Relaxed surfaces of CaHf2N4Li2 (R-3m)

Miller indices refer to the conventional cell with roughly a = 3.3 Å, c = 33.0 Å. A slab's termination, or an adsorbate's site, needn't be the most stable one. Unless it was free, the lattice is the bulk crystal's, which may come from another functional.

A (0001) slab (1 Ca, 2 Hf, 2 Li and 4 N atoms), relaxed in r2SCAN+rVV10:
9
Lattice="3.2547 0 0 -1.6274 2.8187 0 0 0 24.7387" pbc="T T F"
Li 0 0 7.502
N 0 1.879 8.387
Hf 1.627 0.94 9.575
N 0 0 10.771
Ca 0 1.879 12.369
N 1.627 0.94 13.967
Hf 0 0 15.164
N 0 1.879 16.352
Li 1.627 0.94 17.237

A (0001) slab (2 Ca, 4 Hf, 4 Li and 8 N atoms), relaxed in r2SCAN+rVV10 with the first 10 atoms held:
18
Lattice="3.2547 0 0 -1.6274 2.8187 0 0 0 35.7044" pbc="T T F"
Ca 0 1.879 12.369
N 1.627 0.94 13.964
Hf 0 0 15.16
N 0 1.879 16.351
Li 1.627 0.94 17.229
Li 0 1.879 18.476
N 1.627 0.94 19.354
Hf 0 0 20.544
N 0 1.879 21.74
Ca 1.627 0.94 23.335
Li 0 0 7.502
N 0 1.879 8.387
Hf 1.627 0.94 9.575
N 0 0 10.771
N 0 0 24.933
Hf 0 1.879 26.13
N 1.627 0.94 27.318
Li 0 0 28.203
